Relaxed structures from a DFT study of CH2C(C)CH adsorbed on N-terminated ε-TaN(10-11)

They can include metastable forms and reference structures, such as a clean host or a free molecule. Learned potentials proposed many of the starting structures, and made any amorphous part.

A slab (C4H3N48Ta48), relaxed in rev-vdW-DF2 with the first 56 atoms held:
103
Lattice="10.7408 0 0 0 10.4199 0 0 0 25" pbc="T T F"
N 3.712 1.023 6
N 9.083 3.628 6
N 3.712 6.233 6
N 9.083 8.838 6
Ta 5.541 0 6.553
Ta 0.17 2.605 6.553
Ta 5.541 5.21 6.553
Ta 0.17 7.815 6.553
Ta 2.224 0 6.961
N 7.594 0.559 6.961
Ta 7.594 2.605 6.961
N 2.224 3.164 6.961
Ta 2.224 5.21 6.961
N 7.594 5.769 6.961
Ta 7.594 7.815 6.961
N 2.224 8.374 6.961
Ta 9.648 0 7.369
Ta 4.277 2.605 7.369
Ta 9.648 5.21 7.369
Ta 4.277 7.815 7.369
N 0.735 1.023 7.922
N 6.106 3.628 7.922
N 0.735 6.233 7.922
N 6.106 8.838 7.922
N 5.292 1.023 8.447
N 10.662 3.628 8.447
N 5.292 6.233 8.447
N 10.662 8.838 8.447
Ta 7.12 0 9
Ta 1.75 2.605 9
Ta 7.12 5.21 9
Ta 1.75 7.815 9
Ta 3.803 0 9.408
N 9.174 0.559 9.408
Ta 9.174 2.605 9.408
N 3.803 3.164 9.408
Ta 3.803 5.21 9.408
N 9.174 5.769 9.408
Ta 9.174 7.815 9.408
N 3.803 8.374 9.408
Ta 0.486 0 9.816
Ta 5.857 2.605 9.816
Ta 0.486 5.21 9.816
Ta 5.857 7.815 9.816
N 2.315 1.023 10.369
N 7.685 3.628 10.369
N 2.315 6.233 10.369
N 7.685 8.838 10.369
N 6.872 1.023 10.894
N 1.501 3.628 10.894
N 6.872 6.233 10.894
N 1.501 8.838 10.894
Ta 8.7 0 11.447
Ta 3.33 2.605 11.447
Ta 8.7 5.21 11.447
Ta 3.33 7.815 11.447
Ta 5.382 0 11.849
N 0.013 0.555 11.85
Ta 5.391 5.199 11.846
Ta 0.013 2.596 11.861
N 5.386 3.16 11.85
N 0.014 5.758 11.86
Ta 0.025 7.803 11.872
N 5.381 8.384 11.863
Ta 7.445 2.61 12.269
Ta 2.072 5.21 12.26
Ta 7.44 7.821 12.264
Ta 2.062 10.409 12.276
N 3.908 1.02 12.804
N 9.26 3.636 12.792
N 3.906 6.234 12.788
N 9.272 8.843 12.787
N 8.368 0.964 13.312
N 3.053 3.612 13.333
N 8.409 6.179 13.342
N 3.026 8.79 13.372
Ta 10.315 0.018 13.897
Ta 5.003 2.605 13.94
Ta 10.359 5.181 13.927
Ta 4.994 7.858 13.931
N 1.612 0.593 14.318
Ta 1.508 2.608 14.256
N 6.999 3.207 14.314
Ta 6.836 5.205 14.258
N 1.641 5.81 14.307
Ta 1.453 7.804 14.306
N 7.041 8.376 14.337
Ta 3.733 0.052 14.607
Ta 3.726 5.253 14.583
Ta 9.081 7.777 14.567
Ta 6.996 10.41 14.643
Ta 9.042 2.511 14.67
N 0.008 3.537 15.141
N 5.343 1.012 15.211
N 5.363 6.195 15.16
N 10.72 8.894 15.33
C 9.019 0.777 15.762
C 9.713 8.831 16.383
C 8.785 9.976 16.438
C 7.408 9.835 16.875
H 7.075 8.849 17.219
H 9.945 8.273 17.296
H 6.997 0.267 17.424

A slab (C4H3N48Ta48), relaxed in rev-vdW-DF2 with the first 56 atoms held:
103
Lattice="10.7408 0 0 0 10.4199 0 0 0 25" pbc="T T F"
N 3.712 1.023 6
N 9.083 3.628 6
N 3.712 6.233 6
N 9.083 8.838 6
Ta 5.541 0 6.553
Ta 0.17 2.605 6.553
Ta 5.541 5.21 6.553
Ta 0.17 7.815 6.553
Ta 2.224 0 6.961
N 7.594 0.559 6.961
Ta 7.594 2.605 6.961
N 2.224 3.164 6.961
Ta 2.224 5.21 6.961
N 7.594 5.769 6.961
Ta 7.594 7.815 6.961
N 2.224 8.374 6.961
Ta 9.648 0 7.369
Ta 4.277 2.605 7.369
Ta 9.648 5.21 7.369
Ta 4.277 7.815 7.369
N 0.735 1.023 7.922
N 6.106 3.628 7.922
N 0.735 6.233 7.922
N 6.106 8.838 7.922
N 5.292 1.023 8.447
N 10.662 3.628 8.447
N 5.292 6.233 8.447
N 10.662 8.838 8.447
Ta 7.12 0 9
Ta 1.75 2.605 9
Ta 7.12 5.21 9
Ta 1.75 7.815 9
Ta 3.803 0 9.408
N 9.174 0.559 9.408
Ta 9.174 2.605 9.408
N 3.803 3.164 9.408
Ta 3.803 5.21 9.408
N 9.174 5.769 9.408
Ta 9.174 7.815 9.408
N 3.803 8.374 9.408
Ta 0.486 0 9.816
Ta 5.857 2.605 9.816
Ta 0.486 5.21 9.816
Ta 5.857 7.815 9.816
N 2.315 1.023 10.369
N 7.685 3.628 10.369
N 2.315 6.233 10.369
N 7.685 8.838 10.369
N 6.872 1.023 10.894
N 1.501 3.628 10.894
N 6.872 6.233 10.894
N 1.501 8.838 10.894
Ta 8.7 0 11.447
Ta 3.33 2.605 11.447
Ta 8.7 5.21 11.447
Ta 3.33 7.815 11.447
Ta 0.023 2.586 11.845
N 0.004 5.762 11.842
Ta 0.001 7.805 11.819
Ta 5.382 -0.001 11.86
N 0.022 0.546 11.859
N 5.385 3.166 11.861
Ta 5.4 5.204 11.881
N 5.38 8.378 11.855
Ta 2.087 0.011 12.283
Ta 7.442 2.599 12.256
Ta 2.066 5.188 12.256
Ta 7.434 7.812 12.263
N 3.896 1.043 12.791
N 9.273 3.616 12.778
N 3.904 6.238 12.822
N 9.282 8.83 12.784
N 8.435 1.007 13.321
N 8.399 6.193 13.342
N 3.05 3.603 13.368
N 3.049 8.834 13.365
Ta 4.972 2.597 13.928
Ta 10.309 5.211 13.909
Ta 10.372 10.417 13.936
Ta 4.973 7.845 13.955
Ta 6.896 0.012 14.24
N 1.641 0.601 14.325
Ta 1.49 2.602 14.262
N 6.999 3.183 14.309
Ta 6.896 5.19 14.303
N 1.565 5.723 14.251
Ta 1.513 7.75 14.341
N 7.028 8.418 14.274
Ta 9.086 2.638 14.589
Ta 9.106 7.846 14.594
Ta 3.641 5.384 14.655
Ta 3.731 10.387 14.745
N 5.413 0.97 15.135
N 10.733 3.575 15.152
N 0.005 8.771 15.172
N 5.483 6.231 15.445
C 3.188 7.274 15.567
C 5.438 7.413 16.199
C 4.164 8.067 16.253
H 6.35 7.798 16.66
C 3.795 9.408 16.791
H 2.829 9.353 17.313
H 4.557 9.873 17.431

A slab (C4H3N48Ta48), relaxed in rev-vdW-DF2 with the first 56 atoms held:
103
Lattice="10.7408 0 0 0 10.4199 0 0 0 25" pbc="T T F"
N 3.712 1.023 6
N 9.083 3.628 6
N 3.712 6.233 6
N 9.083 8.838 6
Ta 5.541 0 6.553
Ta 0.17 2.605 6.553
Ta 5.541 5.21 6.553
Ta 0.17 7.815 6.553
Ta 2.224 0 6.961
N 7.594 0.559 6.961
Ta 7.594 2.605 6.961
N 2.224 3.164 6.961
Ta 2.224 5.21 6.961
N 7.594 5.769 6.961
Ta 7.594 7.815 6.961
N 2.224 8.374 6.961
Ta 9.648 0 7.369
Ta 4.277 2.605 7.369
Ta 9.648 5.21 7.369
Ta 4.277 7.815 7.369
N 0.735 1.023 7.922
N 6.106 3.628 7.922
N 0.735 6.233 7.922
N 6.106 8.838 7.922
N 5.292 1.023 8.447
N 10.662 3.628 8.447
N 5.292 6.233 8.447
N 10.662 8.838 8.447
Ta 7.12 0 9
Ta 1.75 2.605 9
Ta 7.12 5.21 9
Ta 1.75 7.815 9
Ta 3.803 0 9.408
N 9.174 0.559 9.408
Ta 9.174 2.605 9.408
N 3.803 3.164 9.408
Ta 3.803 5.21 9.408
N 9.174 5.769 9.408
Ta 9.174 7.815 9.408
N 3.803 8.374 9.408
Ta 0.486 0 9.816
Ta 5.857 2.605 9.816
Ta 0.486 5.21 9.816
Ta 5.857 7.815 9.816
N 2.315 1.023 10.369
N 7.685 3.628 10.369
N 2.315 6.233 10.369
N 7.685 8.838 10.369
N 6.872 1.023 10.894
N 1.501 3.628 10.894
N 6.872 6.233 10.894
N 1.501 8.838 10.894
Ta 8.7 0 11.447
Ta 3.33 2.605 11.447
Ta 8.7 5.21 11.447
Ta 3.33 7.815 11.447
N 0.016 0.555 11.843
Ta 5.389 5.2 11.846
Ta 0.017 2.597 11.863
N 5.379 3.158 11.856
N 0.011 5.76 11.868
Ta 0.025 7.804 11.876
N 5.382 8.376 11.863
Ta 5.387 10.414 11.854
Ta 7.437 2.625 12.254
Ta 2.067 5.207 12.264
Ta 7.441 7.816 12.273
Ta 2.065 10.407 12.271
N 3.909 1.019 12.804
N 9.263 3.629 12.809
N 3.903 6.232 12.79
N 9.275 8.844 12.818
N 8.407 1.036 13.243
N 3.049 3.612 13.33
N 8.403 6.192 13.357
N 3.033 8.797 13.361
Ta 10.315 0.019 13.909
Ta 4.988 2.609 13.944
Ta 10.343 5.189 13.942
Ta 4.978 7.854 13.931
N 1.612 0.59 14.315
Ta 1.508 2.603 14.263
N 6.999 3.193 14.315
Ta 6.84 5.201 14.262
N 1.633 5.79 14.315
Ta 1.474 7.789 14.286
N 7.02 8.43 14.338
Ta 6.977 0.031 14.384
Ta 3.739 0.041 14.611
Ta 3.728 5.243 14.587
Ta 9.078 7.795 14.624
Ta 9.028 2.518 14.657
N 5.383 0.975 15.171
N 10.719 3.507 15.153
N 5.37 6.2 15.154
N 0.016 8.868 15.301
C 8.899 0.489 15.575
C 9.866 8.805 16.451
C 9.179 10.092 16.775
H 10.239 8.206 17.291
C 8.768 10.413 18.024
H 8.182 0.895 18.205
H 8.98 9.766 18.877

A slab (C4H3N48Ta48), relaxed in rev-vdW-DF2 with the first 56 atoms held:
103
Lattice="10.7408 0 0 0 10.4199 0 0 0 25" pbc="T T F"
N 3.712 1.023 6
N 9.083 3.628 6
N 3.712 6.233 6
N 9.083 8.838 6
Ta 5.541 0 6.553
Ta 0.17 2.605 6.553
Ta 5.541 5.21 6.553
Ta 0.17 7.815 6.553
Ta 2.224 0 6.961
N 7.594 0.559 6.961
Ta 7.594 2.605 6.961
N 2.224 3.164 6.961
Ta 2.224 5.21 6.961
N 7.594 5.769 6.961
Ta 7.594 7.815 6.961
N 2.224 8.374 6.961
Ta 9.648 0 7.369
Ta 4.277 2.605 7.369
Ta 9.648 5.21 7.369
Ta 4.277 7.815 7.369
N 0.735 1.023 7.922
N 6.106 3.628 7.922
N 0.735 6.233 7.922
N 6.106 8.838 7.922
N 5.292 1.023 8.447
N 10.662 3.628 8.447
N 5.292 6.233 8.447
N 10.662 8.838 8.447
Ta 7.12 0 9
Ta 1.75 2.605 9
Ta 7.12 5.21 9
Ta 1.75 7.815 9
Ta 3.803 0 9.408
N 9.174 0.559 9.408
Ta 9.174 2.605 9.408
N 3.803 3.164 9.408
Ta 3.803 5.21 9.408
N 9.174 5.769 9.408
Ta 9.174 7.815 9.408
N 3.803 8.374 9.408
Ta 0.486 0 9.816
Ta 5.857 2.605 9.816
Ta 0.486 5.21 9.816
Ta 5.857 7.815 9.816
N 2.315 1.023 10.369
N 7.685 3.628 10.369
N 2.315 6.233 10.369
N 7.685 8.838 10.369
N 6.872 1.023 10.894
N 1.501 3.628 10.894
N 6.872 6.233 10.894
N 1.501 8.838 10.894
Ta 8.7 0 11.447
Ta 3.33 2.605 11.447
Ta 8.7 5.21 11.447
Ta 3.33 7.815 11.447
Ta 5.374 0.003 11.834
Ta 5.393 5.196 11.843
N 0.018 5.763 11.842
N 0 0.555 11.862
Ta 0.019 2.595 11.859
N 5.391 3.154 11.859
Ta 0.028 7.804 11.852
N 5.379 8.382 11.852
Ta 2.081 5.214 12.249
Ta 7.447 2.607 12.289
Ta 7.438 7.817 12.263
Ta 2.054 10.414 12.267
N 3.894 1.023 12.789
N 9.268 3.634 12.775
N 3.912 6.233 12.78
N 9.292 8.846 12.82
N 3.054 3.619 13.323
N 8.377 6.171 13.326
N 3.027 8.796 13.351
N 8.408 0.989 13.451
Ta 4.986 2.624 13.943
Ta 10.366 5.222 13.9
Ta 4.97 7.85 13.926
Ta 10.355 0.038 13.95
Ta 1.516 2.629 14.242
N 1.644 0.603 14.304
N 6.996 3.212 14.336
Ta 6.829 5.212 14.269
N 1.653 5.82 14.287
Ta 1.469 7.809 14.288
N 6.997 8.412 14.295
Ta 6.831 10.398 14.387
Ta 9.119 7.735 14.548
Ta 3.715 0.045 14.591
Ta 3.72 5.26 14.585
Ta 9.075 2.67 14.685
N 0.063 3.643 15.107
N 5.282 1.026 15.197
N 5.358 6.215 15.159
N 0.11 8.884 15.358
C 9.915 1.182 15.957
C 9.605 9.133 15.981
C 9.106 0.017 16.263
C 7.693 0.196 16.511
H 0.147 1.209 16.464
H 7.16 9.734 16.905
H 7.423 1.117 17.033

A slab (C4H3N48Ta48), relaxed in rev-vdW-DF2 with the first 56 atoms held:
103
Lattice="10.7408 0 0 0 10.4199 0 0 0 25" pbc="T T F"
N 3.712 1.023 6
N 9.083 3.628 6
N 3.712 6.233 6
N 9.083 8.838 6
Ta 5.541 0 6.553
Ta 0.17 2.605 6.553
Ta 5.541 5.21 6.553
Ta 0.17 7.815 6.553
Ta 2.224 0 6.961
N 7.594 0.559 6.961
Ta 7.594 2.605 6.961
N 2.224 3.164 6.961
Ta 2.224 5.21 6.961
N 7.594 5.769 6.961
Ta 7.594 7.815 6.961
N 2.224 8.374 6.961
Ta 9.648 0 7.369
Ta 4.277 2.605 7.369
Ta 9.648 5.21 7.369
Ta 4.277 7.815 7.369
N 0.735 1.023 7.922
N 6.106 3.628 7.922
N 0.735 6.233 7.922
N 6.106 8.838 7.922
N 5.292 1.023 8.447
N 10.662 3.628 8.447
N 5.292 6.233 8.447
N 10.662 8.838 8.447
Ta 7.12 0 9
Ta 1.75 2.605 9
Ta 7.12 5.21 9
Ta 1.75 7.815 9
Ta 3.803 0 9.408
N 9.174 0.559 9.408
Ta 9.174 2.605 9.408
N 3.803 3.164 9.408
Ta 3.803 5.21 9.408
N 9.174 5.769 9.408
Ta 9.174 7.815 9.408
N 3.803 8.374 9.408
Ta 0.486 0 9.816
Ta 5.857 2.605 9.816
Ta 0.486 5.21 9.816
Ta 5.857 7.815 9.816
N 2.315 1.023 10.369
N 7.685 3.628 10.369
N 2.315 6.233 10.369
N 7.685 8.838 10.369
N 6.872 1.023 10.894
N 1.501 3.628 10.894
N 6.872 6.233 10.894
N 1.501 8.838 10.894
Ta 8.7 0 11.447
Ta 3.33 2.605 11.447
Ta 8.7 5.21 11.447
Ta 3.33 7.815 11.447
Ta 0.02 2.595 11.844
Ta 0.011 7.815 11.85
N 0.012 0.552 11.855
N 5.378 3.155 11.861
Ta 5.395 5.199 11.878
N 0.019 5.776 11.858
N 5.378 8.372 11.862
Ta 5.382 10.412 11.867
Ta 2.07 0.018 12.26
Ta 7.434 2.594 12.258
Ta 2.082 5.212 12.275
Ta 7.421 7.809 12.273
N 3.889 1.035 12.8
N 9.274 3.625 12.788
N 3.913 6.242 12.826
N 9.266 8.836 12.799
N 8.413 1 13.33
N 8.424 6.198 13.335
N 3.033 8.83 13.28
N 3.056 3.609 13.376
Ta 10.347 0.011 13.937
Ta 4.965 2.563 13.933
Ta 10.342 5.241 13.931
Ta 4.928 7.797 13.996
Ta 6.854 0.001 14.265
N 1.606 0.602 14.309
Ta 1.475 2.607 14.258
N 6.995 3.134 14.315
Ta 6.927 5.144 14.261
N 1.615 5.837 14.273
Ta 1.542 7.851 14.35
N 6.994 8.403 14.303
Ta 9.089 2.642 14.588
Ta 9.102 7.848 14.6
Ta 3.677 5.225 14.699
Ta 3.615 10.328 14.702
N 5.333 0.905 15.157
N 10.739 3.587 15.154
N 10.719 8.81 15.179
N 5.499 6.047 15.383
C 3.331 8.571 15.803
C 5.267 7.215 16.121
C 3.807 7.355 16.357
C 3.132 6.124 16.74
H 6.04 7.72 16.707
H 2.059 6.189 16.953
H 3.687 5.543 17.491
